Relaxed structures from a DFT study of the Σ43 (335)[1-10] symmetric tilt grain boundary in bcc Ta

They can include metastable forms and reference structures, such as a clean host or a free molecule. Learned potentials proposed many of the starting structures, and made any amorphous part.

One form of the boundary (Ta98), relaxed in r2SCAN:
98
Lattice="4.6737 0 0 2.3369 15.3238 0 0 0 24.7368" pbc="T T T"
Ta 5.842 11.279 0.136
Ta 3.505 1.605 0.172
Ta 5.842 14.124 0.155
Ta 3.505 4.413 0.354
Ta 3.505 7.463 1.261
Ta 3.505 10.264 1.443
Ta 1.168 0.545 1.541
Ta 3.505 13.074 1.517
Ta 1.168 3.28 1.622
Ta 1.168 6.025 1.631
Ta 5.842 9.236 2.659
Ta 3.505 2.3 2.945
Ta 5.842 12.069 2.897
Ta 5.842 14.841 2.918
Ta 3.505 5.177 3.112
Ta 1.168 6.872 4.136
Ta 3.505 11.137 4.232
Ta 1.168 1.316 4.301
Ta 3.505 13.847 4.295
Ta 1.168 4.081 4.355
Ta 3.505 8.477 4.362
Ta 5.842 10.094 5.523
Ta 3.505 0.347 5.65
Ta 3.505 3.137 5.654
Ta 3.505 6.011 5.726
Ta 5.842 12.874 5.663
Ta 5.842 7.718 6.697
Ta 1.168 2.248 7.045
Ta 1.168 5.007 7.045
Ta 3.505 11.995 7.102
Ta 3.505 14.775 7.051
Ta 3.505 9.206 7.398
Ta 3.505 0.955 8.431
Ta 3.505 3.738 8.431
Ta 3.505 6.513 8.392
Ta 5.842 10.509 8.52
Ta 5.842 13.423 8.462
Ta 1.168 7.638 9.455
Ta 1.168 4.81 9.815
Ta 3.505 14.458 9.824
Ta 1.168 1.98 9.851
Ta 3.505 11.589 9.904
Ta 3.505 8.715 10.507
Ta 3.505 5.86 11.084
Ta 3.505 0.16 11.159
Ta 3.505 2.997 11.166
Ta 5.842 12.676 11.208
Ta 5.842 9.901 11.401
Ta 1.168 6.919 12.254
Ta 1.168 1.2 12.524
Ta 1.168 4.045 12.504
Ta 3.505 13.719 12.54
Ta 3.505 10.911 12.722
Ta 3.505 7.861 13.629
Ta 3.505 5.06 13.811
Ta 3.505 2.25 13.886
Ta 5.842 14.779 13.909
Ta 5.842 9.299 13.999
Ta 5.842 12.044 13.991
Ta 1.168 6.088 15.027
Ta 1.168 0.482 15.286
Ta 1.168 3.255 15.266
Ta 3.505 13.024 15.314
Ta 3.505 10.147 15.48
Ta 5.842 8.452 16.504
Ta 3.505 4.187 16.601
Ta 3.505 1.477 16.663
Ta 3.505 6.847 16.73
Ta 5.842 11.243 16.724
Ta 5.842 14.008 16.67
Ta 1.168 5.23 17.892
Ta 1.168 2.45 18.032
Ta 3.505 12.187 18.022
Ta 3.505 14.977 18.019
Ta 3.505 9.312 18.095
Ta 1.168 7.606 19.066
Ta 3.505 0.549 19.419
Ta 5.842 10.317 19.414
Ta 5.842 13.076 19.413
Ta 3.505 3.328 19.47
Ta 3.505 6.118 19.767
Ta 1.168 1.901 20.83
Ta 3.505 8.811 20.76
Ta 3.505 11.586 20.799
Ta 3.505 14.369 20.799
Ta 1.168 4.815 20.888
Ta 5.842 7.686 21.824
Ta 3.505 0.865 22.193
Ta 5.842 10.514 22.183
Ta 5.842 13.343 22.219
Ta 3.505 3.735 22.273
Ta 3.505 6.609 22.876
Ta 3.505 9.464 23.452
Ta 3.505 12.326 23.535
Ta 3.505 15.164 23.528
Ta 1.168 2.648 23.576
Ta 1.168 5.423 23.77
Ta 5.842 8.405 24.623

One form of the boundary (Ta110), relaxed in r2SCAN:
110
Lattice="4.6737 0 0 2.3369 15.3238 0 0 0 27.7481" pbc="T T T"
Ta 3.505 0.768 0.781
Ta 3.505 3.54 0.84
Ta 3.505 6.316 0.931
Ta 3.505 9.095 0.945
Ta 3.505 11.826 1.108
Ta 3.505 14.609 1.102
Ta 1.168 2.5 2.066
Ta 1.168 5.334 2.299
Ta 5.842 8.091 2.331
Ta 5.842 10.857 2.398
Ta 5.842 13.74 2.577
Ta 1.168 0.139 3.573
Ta 3.505 4.406 3.644
Ta 3.505 7.105 3.729
Ta 3.505 9.88 3.748
Ta 3.505 1.749 3.801
Ta 3.505 12.646 3.82
Ta 1.168 3.357 4.949
Ta 1.168 6.125 5.097
Ta 5.842 8.91 5.095
Ta 5.842 11.696 5.115
Ta 5.842 14.585 5.152
Ta 1.168 0.975 6.122
Ta 3.505 5.258 6.54
Ta 3.505 8.025 6.512
Ta 3.505 10.814 6.515
Ta 3.505 13.571 6.481
Ta 3.505 2.471 6.808
Ta 5.842 15.056 7.793
Ta 1.168 6.653 7.91
Ta 5.842 9.489 7.901
Ta 5.842 12.273 7.892
Ta 1.168 3.762 7.962
Ta 1.168 0.851 8.838
Ta 3.505 13.311 9.233
Ta 3.505 7.651 9.31
Ta 3.505 10.48 9.328
Ta 3.505 4.819 9.355
Ta 3.505 2.003 9.789
Ta 5.842 14.362 10.462
Ta 5.842 11.516 10.638
Ta 1.168 5.892 10.669
Ta 5.842 8.7 10.65
Ta 1.168 3.1 10.942
Ta 1.168 0.131 11.633
Ta 3.505 12.574 11.943
Ta 3.505 6.93 12.038
Ta 3.505 9.739 12.033
Ta 3.505 4.163 12.175
Ta 3.505 1.344 12.451
Ta 5.842 13.634 13.175
Ta 5.842 7.979 13.421
Ta 5.842 10.791 13.383
Ta 1.168 5.186 13.47
Ta 1.168 2.363 13.756
Ta 3.505 11.784 14.714
Ta 3.505 14.556 14.655
Ta 3.505 6.229 14.819
Ta 3.505 9.007 14.805
Ta 3.505 0.715 14.976
Ta 3.505 3.498 14.982
Ta 5.842 12.824 15.94
Ta 1.168 7.232 16.205
Ta 5.842 9.99 16.173
Ta 1.168 4.467 16.272
Ta 1.168 1.584 16.451
Ta 5.842 15.185 17.447
Ta 3.505 10.918 17.518
Ta 3.505 5.444 17.622
Ta 3.505 8.219 17.603
Ta 3.505 2.678 17.694
Ta 3.505 13.575 17.675
Ta 5.842 11.967 18.823
Ta 1.168 0.739 19.026
Ta 1.168 3.628 18.989
Ta 1.168 6.414 18.969
Ta 5.842 9.199 18.972
Ta 5.842 14.349 19.996
Ta 3.505 1.753 20.355
Ta 3.505 4.51 20.389
Ta 3.505 7.299 20.386
Ta 3.505 10.066 20.414
Ta 3.505 12.853 20.682
Ta 1.168 0.268 21.667
Ta 1.168 3.051 21.766
Ta 1.168 5.834 21.775
Ta 5.842 8.671 21.784
Ta 5.842 11.562 21.836
Ta 5.842 14.473 22.712
Ta 3.505 2.013 23.107
Ta 3.505 4.844 23.202
Ta 3.505 7.673 23.184
Ta 3.505 10.505 23.229
Ta 3.505 13.321 23.663
Ta 1.168 0.962 24.336
Ta 1.168 3.808 24.512
Ta 1.168 6.624 24.524
Ta 5.842 9.431 24.543
Ta 5.842 12.224 24.816
Ta 5.842 15.193 25.507
Ta 3.505 2.75 25.817
Ta 3.505 5.584 25.907
Ta 3.505 8.394 25.913
Ta 3.505 11.161 26.049
Ta 3.505 13.98 26.325
Ta 1.168 1.69 27.049
Ta 1.168 4.533 27.257
Ta 1.168 7.345 27.295
Ta 5.842 10.137 27.344
Ta 5.842 12.961 27.63

One form of the boundary (Ta194), relaxed in r2SCAN:
194
Lattice="9.3474 0 0 -2.3369 15.3238 0 0 0 24.5593" pbc="T T T"
Ta -0.002 2.1 0.067
Ta 4.673 4.838 0.217
Ta 0 4.886 0.283
Ta -0.001 7.717 0.325
Ta 4.673 7.698 0.309
Ta 0.004 10.564 0.326
Ta 4.669 10.56 0.321
Ta 0.018 13.44 0.453
Ta 4.654 13.44 0.453
Ta 2.403 0.968 1.044
Ta 6.942 0.97 1.05
Ta 2.35 3.792 1.569
Ta 6.994 3.792 1.565
Ta 6.999 6.648 1.626
Ta 2.347 6.651 1.635
Ta 2.34 9.515 1.642
Ta 7.007 9.512 1.63
Ta 2.338 12.373 1.682
Ta 7.008 12.364 1.663
Ta 7.008 15.218 2.013
Ta 2.336 15.221 2.211
Ta 4.673 2.713 2.897
Ta -0.004 2.765 3.007
Ta 4.673 5.597 2.971
Ta -0.001 5.655 3.015
Ta -0.001 8.514 3.036
Ta 4.673 8.472 3.026
Ta -0.01 11.307 3.026
Ta 4.68 11.288 3.02
Ta 0.034 14.109 3.144
Ta 4.637 14.101 3.144
Ta 2.414 1.461 4.206
Ta 6.928 1.462 4.203
Ta 2.335 12.648 4.349
Ta 2.314 4.249 4.371
Ta 7.031 4.26 4.366
Ta 2.334 7.05 4.406
Ta 7.013 7.07 4.391
Ta 2.338 9.838 4.423
Ta 7.008 9.87 4.402
Ta 7.008 12.628 4.389
Ta -0.005 0.036 4.667
Ta 2.335 15.299 5.326
Ta 0 5.179 5.808
Ta 4.673 5.266 5.786
Ta 0.003 8.001 5.808
Ta 4.67 8.023 5.811
Ta 0.011 10.796 5.78
Ta 4.66 10.808 5.779
Ta 0.021 13.66 5.764
Ta 4.65 13.663 5.766
Ta 4.674 2.574 5.87
Ta -0.003 2.341 5.999
Ta 2.335 11.944 7.009
Ta 2.332 9.023 7.139
Ta 7.014 8.998 7.149
Ta 7.011 11.77 7.051
Ta 2.322 3.411 7.213
Ta 7.026 3.416 7.208
Ta 2.326 6.188 7.159
Ta 7.021 6.202 7.152
Ta 7.009 14.579 7.157
Ta 2.445 0.633 7.383
Ta 6.902 0.637 7.379
Ta -0.053 12.857 8.34
Ta 4.725 12.856 8.343
Ta 0 4.396 8.539
Ta 4.674 4.406 8.529
Ta 0.007 7.224 8.507
Ta 4.667 7.228 8.516
Ta 0.012 10.031 8.468
Ta 4.661 10.029 8.469
Ta 4.675 1.623 8.695
Ta 0 1.564 8.791
Ta 2.336 14.085 9.041
Ta 2.337 11.174 9.709
Ta 7.012 13.897 9.688
Ta 7.011 11.068 9.809
Ta 2.34 5.454 9.9
Ta 7.01 5.458 9.906
Ta 2.337 8.314 9.861
Ta 7.011 8.272 9.88
Ta 2.356 2.607 9.989
Ta 6.992 2.615 9.989
Ta 0.065 15.102 10.368
Ta 4.611 15.103 10.362
Ta 0.015 12.211 11.059
Ta 4.661 12.21 11.063
Ta 0.004 6.552 11.242
Ta 0.007 9.387 11.203
Ta 4.668 9.386 11.208
Ta 0.001 3.69 11.281
Ta 4.673 3.681 11.293
Ta 4.671 6.551 11.251
Ta 0 0.825 11.567
Ta 4.676 0.795 11.564
Ta 2.337 13.315 12.147
Ta 7.012 13.224 12.346
Ta 2.338 10.486 12.496
Ta 2.342 4.764 12.601
Ta 7.007 4.76 12.605
Ta 2.337 7.625 12.588
Ta 7.012 7.607 12.605
Ta 7.011 10.437 12.562
Ta 2.356 1.883 12.733
Ta 6.993 1.884 12.732
Ta 0.069 14.353 13.329
Ta 4.608 14.356 13.324
Ta 0.017 11.532 13.845
Ta 4.66 11.532 13.848
Ta 0.003 2.96 13.943
Ta 0.004 5.812 13.909
Ta 4.671 5.809 13.922
Ta 0.011 8.676 13.906
Ta 4.664 8.673 13.915
Ta 4.673 2.95 13.961
Ta 0.003 0.106 14.293
Ta 4.674 0.103 14.491
Ta 2.338 12.611 15.177
Ta 2.33 4.036 15.299
Ta 7.02 4.017 15.306
Ta 7.011 6.81 15.316
Ta 2.338 6.852 15.305
Ta 2.337 9.726 15.251
Ta 7.011 9.668 15.294
Ta 7.015 12.559 15.286
Ta 2.374 1.223 15.424
Ta 6.977 1.215 15.424
Ta 0.082 13.862 16.482
Ta 4.597 13.863 16.485
Ta 4.676 2.676 16.629
Ta -0.021 11.064 16.646
Ta 0.002 2.696 16.668
Ta 0.003 5.454 16.682
Ta 4.672 5.486 16.702
Ta -0.003 8.254 16.671
Ta 4.677 8.274 16.686
Ta 4.696 11.075 16.651
Ta -2.332 15.288 16.946
Ta 4.676 0.024 17.605
Ta 2.361 1.661 18.046
Ta 6.989 1.664 18.044
Ta 2.35 4.516 18.059
Ta 6.999 4.528 18.06
Ta 2.341 7.301 18.091
Ta 7.007 7.322 18.087
Ta 2.337 10.058 18.065
Ta 7.01 10.145 18.087
Ta 2.337 12.749 18.15
Ta 7.013 12.983 18.279
Ta 4.676 3.38 19.289
Ta 0 3.554 19.331
Ta 0.001 0.744 19.437
Ta -0.004 6.326 19.428
Ta 4.679 6.301 19.419
Ta -0.011 9.121 19.432
Ta 4.685 9.136 19.438
Ta -0.016 11.908 19.488
Ta 4.689 11.913 19.492
Ta 0.109 14.687 19.658
Ta 4.566 14.69 19.663
Ta 2.285 2.468 20.622
Ta 7.063 2.466 20.619
Ta 2.35 5.295 20.749
Ta 6.998 5.292 20.748
Ta 2.343 8.095 20.796
Ta 7.003 8.1 20.787
Ta 2.337 10.918 20.809
Ta 7.011 10.928 20.818
Ta 2.336 13.701 20.974
Ta 7.011 13.76 21.07
Ta 4.674 1.239 21.32
Ta -0.001 1.427 21.967
Ta 4.673 4.15 21.989
Ta 0 4.256 22.088
Ta 4.674 7.01 22.141
Ta -0.001 7.051 22.159
Ta 0.001 9.866 22.185
Ta 4.671 9.869 22.18
Ta 0.018 12.709 22.268
Ta 4.655 12.717 22.268
Ta 2.4 0.221 22.642
Ta 6.946 0.222 22.648
Ta 2.35 3.114 23.343
Ta 6.995 3.113 23.338
Ta 2.343 5.938 23.488
Ta 7.004 5.937 23.482
Ta 2.34 8.773 23.531
Ta 7.006 8.772 23.521
Ta 2.337 11.643 23.573
Ta 7.01 11.634 23.561
Ta 2.335 14.529 23.843
Ta 7.011 14.499 23.846
Ta 4.673 2.009 24.427

One form of the boundary (Ta96), relaxed in r2SCAN:
96
Lattice="4.6737 0 0 2.3369 15.3238 0 0 0 24.3251" pbc="T T T"
Ta 3.505 1.324 0.015
Ta 3.505 4.174 0.105
Ta 3.505 6.972 0.564
Ta 3.505 9.793 1.145
Ta 1.168 0.242 1.329
Ta 3.505 12.677 1.303
Ta 1.168 3.106 1.407
Ta 1.168 5.951 1.733
Ta 5.842 8.721 2.339
Ta 5.842 11.576 2.605
Ta 3.505 1.996 2.729
Ta 5.842 14.455 2.658
Ta 3.505 4.853 2.854
Ta 3.505 7.719 3.567
Ta 3.505 10.498 3.946
Ta 1.168 0.873 4.035
Ta 3.505 13.337 4.002
Ta 1.168 3.748 4.146
Ta 1.168 6.714 4.761
Ta 5.842 9.497 5.24
Ta 5.842 12.282 5.349
Ta 3.505 2.614 5.426
Ta 5.842 15.128 5.366
Ta 3.505 5.425 5.459
Ta 3.505 8.512 6.482
Ta 1.168 1.605 6.717
Ta 3.505 11.304 6.692
Ta 3.505 14.114 6.696
Ta 1.168 4.512 6.815
Ta 3.505 6.227 7.928
Ta 3.505 0.664 8.071
Ta 3.505 3.445 8.087
Ta 5.842 10.44 8.109
Ta 5.842 13.192 8.082
Ta 5.842 7.745 8.438
Ta 1.168 2.229 9.45
Ta 1.168 5.052 9.451
Ta 3.505 11.882 9.507
Ta 3.505 14.742 9.458
Ta 3.505 9.021 9.591
Ta 3.505 6.241 10.556
Ta 3.505 0.507 10.845
Ta 3.505 3.368 10.825
Ta 5.842 12.946 10.876
Ta 5.842 10.09 10.989
Ta 1.168 7.314 11.586
Ta 1.168 4.443 12.096
Ta 1.168 1.56 12.153
Ta 3.505 13.999 12.178
Ta 3.505 11.15 12.267
Ta 3.505 8.352 12.727
Ta 3.505 5.531 13.308
Ta 3.505 2.647 13.465
Ta 5.842 15.082 13.492
Ta 5.842 12.218 13.57
Ta 5.842 9.373 13.896
Ta 1.168 6.603 14.501
Ta 1.168 0.868 14.82
Ta 1.168 3.748 14.767
Ta 3.505 13.328 14.892
Ta 3.505 10.47 15.017
Ta 3.505 7.605 15.729
Ta 3.505 4.825 16.109
Ta 3.505 1.987 16.164
Ta 5.842 14.451 16.197
Ta 5.842 11.575 16.309
Ta 5.842 8.61 16.923
Ta 1.168 5.827 17.402
Ta 1.168 0.196 17.529
Ta 1.168 3.041 17.511
Ta 3.505 9.899 17.622
Ta 3.505 12.71 17.588
Ta 3.505 6.811 18.645
Ta 3.505 1.21 18.858
Ta 3.505 4.02 18.855
Ta 5.842 13.719 18.88
Ta 5.842 10.812 18.978
Ta 3.505 9.097 20.091
Ta 1.168 2.132 20.244
Ta 3.505 11.879 20.25
Ta 3.505 14.66 20.234
Ta 1.168 4.884 20.271
Ta 1.168 7.579 20.601
Ta 3.505 0.582 21.62
Ta 5.842 10.272 21.613
Ta 5.842 13.095 21.613
Ta 3.505 3.441 21.669
Ta 3.505 6.303 21.754
Ta 3.505 9.083 22.719
Ta 1.168 2.378 23.038
Ta 3.505 11.956 22.988
Ta 3.505 14.817 23.008
Ta 1.168 5.234 23.152
Ta 5.842 8.01 23.748
Ta 5.842 10.881 24.259
Ta 5.842 13.764 24.316

One form of the boundary (Ta106), relaxed in r2SCAN:
106
Lattice="4.6737 0 0 2.3369 15.3238 0 0 0 26.8579" pbc="T T T"
Ta 4.674 8.213 0.252
Ta 4.674 11.029 0.55
Ta 2.337 1.454 0.739
Ta 4.674 13.891 0.654
Ta 2.337 4.344 0.866
Ta 2.337 7.207 1.49
Ta 2.337 9.971 1.889
Ta 4.674 0.344 2.025
Ta 2.337 12.8 1.971
Ta 4.674 3.239 2.142
Ta 4.674 6.207 2.68
Ta 4.674 8.977 3.188
Ta 4.674 11.754 3.315
Ta 4.674 14.602 3.348
Ta 2.337 2.106 3.415
Ta 2.337 4.94 3.456
Ta 2.337 7.982 4.429
Ta 4.674 1.077 4.696
Ta 2.337 10.774 4.659
Ta 2.337 13.581 4.675
Ta 4.674 3.993 4.788
Ta 2.337 5.707 5.921
Ta 2.337 0.126 6.05
Ta 2.337 2.907 6.063
Ta 4.674 9.906 6.069
Ta 4.674 12.653 6.057
Ta 4.674 7.222 6.413
Ta 4.674 1.677 7.418
Ta 4.674 4.513 7.412
Ta 2.337 14.189 7.438
Ta 2.337 11.333 7.491
Ta 2.337 8.491 7.577
Ta 2.337 5.712 8.526
Ta 2.337 2.815 8.785
Ta 4.674 15.267 8.818
Ta 4.674 12.397 8.859
Ta 4.674 9.572 8.969
Ta 4.674 6.8 9.557
Ta 4.674 3.904 10.038
Ta 4.674 1.004 10.104
Ta 2.337 13.438 10.162
Ta 2.337 10.604 10.287
Ta 2.337 7.836 10.719
Ta 2.337 5.009 11.242
Ta 2.337 2.108 11.411
Ta 4.674 14.52 11.474
Ta 4.674 11.659 11.573
Ta 4.674 8.849 11.913
Ta 4.674 6.075 12.449
Ta 4.674 3.219 12.69
Ta 4.674 0.317 12.768
Ta 2.337 12.748 12.87
Ta 2.337 9.879 13.147
Ta 2.337 7.111 13.681
Ta 2.337 4.294 13.979
Ta 2.337 1.433 14.083
Ta 4.674 13.869 14.168
Ta 4.674 10.98 14.295
Ta 4.674 8.117 14.919
Ta 4.674 5.353 15.318
Ta 4.674 2.524 15.4
Ta 2.337 14.98 15.454
Ta 2.337 12.085 15.571
Ta 2.337 9.117 16.109
Ta 2.337 6.347 16.617
Ta 2.337 3.57 16.744
Ta 2.337 0.722 16.777
Ta 4.674 13.218 16.844
Ta 4.674 10.384 16.885
Ta 4.674 7.342 17.858
Ta 4.674 1.742 18.104
Ta 4.674 4.55 18.088
Ta 2.337 14.247 18.125
Ta 2.337 11.331 18.217
Ta 4.674 9.617 19.35
Ta 2.337 2.671 19.486
Ta 2.337 5.418 19.498
Ta 4.674 12.417 19.492
Ta 4.674 15.198 19.479
Ta 2.337 8.102 19.842
Ta 2.337 10.811 20.841
Ta 2.337 13.647 20.847
Ta 4.674 1.135 20.867
Ta 4.674 3.99 20.92
Ta 4.674 6.833 21.006
Ta 4.674 9.611 21.954
Ta 2.337 0.056 22.247
Ta 4.674 12.509 22.213
Ta 2.337 2.927 22.288
Ta 2.337 5.752 22.398
Ta 2.337 8.524 22.986
Ta 2.337 11.42 23.467
Ta 2.337 14.32 23.533
Ta 4.674 1.885 23.591
Ta 4.674 4.72 23.716
Ta 4.674 7.488 24.148
Ta 4.674 10.314 24.67
Ta 4.674 13.216 24.84
Ta 2.337 0.804 24.903
Ta 2.337 3.665 25.002
Ta 2.337 6.475 25.342
Ta 2.337 9.249 25.878
Ta 2.337 12.105 26.119
Ta 2.337 15.007 26.197
Ta 4.674 2.575 26.299
Ta 4.674 5.445 26.576

The cleaved cell (Ta96, net moment 5.7 μB), relaxed in r2SCAN:
96
Lattice="4.6737 0 0 2.3369 15.3238 0 0 0 37.3251" pbc="T T F"
Ta 3.506 6.752 7.032
Ta 3.506 3.982 7.206
Ta 3.506 1.158 7.403
Ta 5.843 13.587 7.607
Ta 5.843 10.726 7.857
Ta 5.843 7.905 8.031
Ta 1.169 5.216 8.281
Ta 1.169 2.377 8.496
Ta 3.506 14.854 8.641
Ta 3.506 11.982 8.873
Ta 3.506 9.051 9.076
Ta 3.506 6.181 9.631
Ta 3.506 3.359 9.797
Ta 3.506 0.518 9.959
Ta 5.843 12.971 10.156
Ta 5.843 10.115 10.439
Ta 1.169 7.279 10.809
Ta 1.169 4.447 11.095
Ta 1.169 1.593 11.259
Ta 3.506 14.058 11.422
Ta 3.506 11.176 11.612
Ta 3.506 8.303 11.997
Ta 3.506 5.484 12.393
Ta 3.506 2.667 12.534
Ta 5.843 15.152 12.673
Ta 5.843 12.266 12.838
Ta 5.843 9.341 13.199
Ta 1.169 6.543 13.648
Ta 1.169 3.722 13.864
Ta 1.169 0.887 13.979
Ta 3.506 13.366 14.118
Ta 3.506 10.459 14.27
Ta 3.506 7.545 14.902
Ta 3.506 4.763 15.237
Ta 3.506 1.941 15.305
Ta 5.843 14.428 15.394
Ta 5.843 11.54 15.541
Ta 5.843 8.512 16.182
Ta 1.169 5.738 16.55
Ta 1.169 0.157 16.71
Ta 1.169 2.977 16.656
Ta 3.506 9.857 16.813
Ta 3.506 12.68 16.797
Ta 3.506 6.734 17.791
Ta 3.506 1.158 18.042
Ta 3.506 3.95 18.008
Ta 5.843 13.678 18.079
Ta 5.843 10.767 18.159
Ta 3.506 9.011 19.249
Ta 1.169 2.064 19.424
Ta 1.169 4.799 19.432
Ta 3.506 11.811 19.434
Ta 3.506 14.599 19.439
Ta 1.169 7.495 19.754
Ta 3.506 0.528 20.823
Ta 5.843 10.197 20.772
Ta 5.843 13.034 20.797
Ta 3.506 3.38 20.85
Ta 3.506 6.222 20.919
Ta 3.506 9.018 21.853
Ta 3.506 11.928 22.14
Ta 1.169 2.338 22.229
Ta 3.506 14.8 22.213
Ta 1.169 5.161 22.335
Ta 5.843 7.942 22.888
Ta 5.843 10.879 23.378
Ta 5.843 13.766 23.488
Ta 3.506 1.308 23.55
Ta 3.506 4.128 23.655
Ta 3.506 6.905 24.052
Ta 3.506 9.763 24.561
Ta 3.506 12.685 24.781
Ta 1.169 0.245 24.891
Ta 1.169 3.079 24.958
Ta 1.169 5.882 25.258
Ta 5.843 8.685 25.718
Ta 5.843 11.579 26.019
Ta 5.843 14.463 26.167
Ta 3.506 2.003 26.283
Ta 3.506 4.846 26.494
Ta 3.506 7.659 26.899
Ta 3.506 10.49 27.249
Ta 3.506 13.374 27.467
Ta 1.169 0.906 27.612
Ta 1.169 3.733 27.703
Ta 1.169 6.598 28.236
Ta 5.843 9.494 28.505
Ta 5.843 12.377 28.777
Ta 5.843 15.246 28.909
Ta 3.506 2.776 29.068
Ta 3.506 5.467 29.284
Ta 3.506 8.251 29.518
Ta 3.506 11.105 29.801
Ta 3.506 14.027 29.998
Ta 1.169 1.555 30.179
Ta 1.169 4.32 30.293

The cleaved cell (Ta96, net moment 5.3 μB), relaxed in r2SCAN:
96
Lattice="4.6737 0 0 2.3369 15.3238 0 0 0 37.3251" pbc="T T F"
Ta 1.169 5.63 6.867
Ta 1.169 2.87 7.008
Ta 1.169 -0.001 7.193
Ta 3.506 12.555 7.506
Ta 3.506 6.836 7.917
Ta 3.506 4.067 8.095
Ta 3.506 1.218 8.302
Ta 5.843 13.685 8.465
Ta 5.843 10.809 8.793
Ta 5.843 7.809 9.019
Ta 1.169 5.024 9.428
Ta 1.169 2.214 9.58
Ta 3.506 14.696 9.761
Ta 3.506 11.866 9.99
Ta 3.506 9.008 10.117
Ta 3.506 6.154 10.639
Ta 3.506 3.295 10.884
Ta 3.506 0.436 11.048
Ta 5.843 12.889 11.236
Ta 5.843 10.005 11.405
Ta 1.169 7.21 11.838
Ta 1.169 4.395 12.161
Ta 1.169 1.55 12.309
Ta 3.506 14 12.498
Ta 3.506 11.094 12.656
Ta 3.506 8.239 13.04
Ta 3.506 5.43 13.444
Ta 3.506 2.607 13.623
Ta 5.843 15.075 13.756
Ta 5.843 12.184 13.915
Ta 5.843 9.272 14.25
Ta 1.169 6.467 14.706
Ta 1.169 3.637 14.942
Ta 1.169 0.797 15.053
Ta 3.506 13.267 15.192
Ta 3.506 10.367 15.336
Ta 3.506 7.466 15.96
Ta 3.506 4.693 16.297
Ta 3.506 1.876 16.372
Ta 5.843 14.364 16.459
Ta 5.843 11.47 16.591
Ta 5.843 8.449 17.2
Ta 1.169 5.665 17.614
Ta 1.169 2.901 17.73
Ta 1.169 0.077 17.782
Ta 3.506 9.766 17.871
Ta 3.506 12.595 17.864
Ta 3.506 6.653 18.852
Ta 3.506 1.074 19.11
Ta 3.506 3.87 19.08
Ta 5.843 13.592 19.143
Ta 5.843 10.677 19.215
Ta 3.506 8.931 20.311
Ta 1.169 1.973 20.507
Ta 1.169 4.734 20.505
Ta 3.506 11.722 20.51
Ta 3.506 14.502 20.512
Ta 1.169 7.442 20.825
Ta 5.843 10.164 21.824
Ta 3.506 0.473 21.877
Ta 3.506 3.327 21.916
Ta 5.843 12.989 21.871
Ta 3.506 6.186 21.974
Ta 3.506 9.045 22.929
Ta 3.506 11.943 23.234
Ta 1.169 2.317 23.309
Ta 3.506 14.803 23.29
Ta 1.169 5.133 23.388
Ta 5.843 7.933 23.932
Ta 5.843 10.863 24.474
Ta 3.506 1.263 24.629
Ta 5.843 13.741 24.587
Ta 3.506 4.087 24.722
Ta 3.506 6.874 25.067
Ta 3.506 9.756 25.641
Ta 3.506 12.652 25.874
Ta 1.169 0.192 25.97
Ta 1.169 3.027 26.029
Ta 1.169 5.842 26.257
Ta 5.843 8.679 26.729
Ta 5.843 11.566 27.114
Ta 5.843 14.429 27.274
Ta 3.506 1.952 27.362
Ta 3.506 4.767 27.546
Ta 3.506 7.565 27.856
Ta 3.506 10.461 28.466
Ta 3.506 13.437 28.596
Ta 1.169 0.979 28.744
Ta 1.169 3.794 28.832
Ta 1.169 6.588 29.164
Ta 5.843 9.277 29.477
Ta 5.843 12.176 29.639
Ta 5.843 15.037 29.821
Ta 3.506 2.588 29.934
Ta 3.506 5.351 30.205
Ta 3.506 8.097 30.458
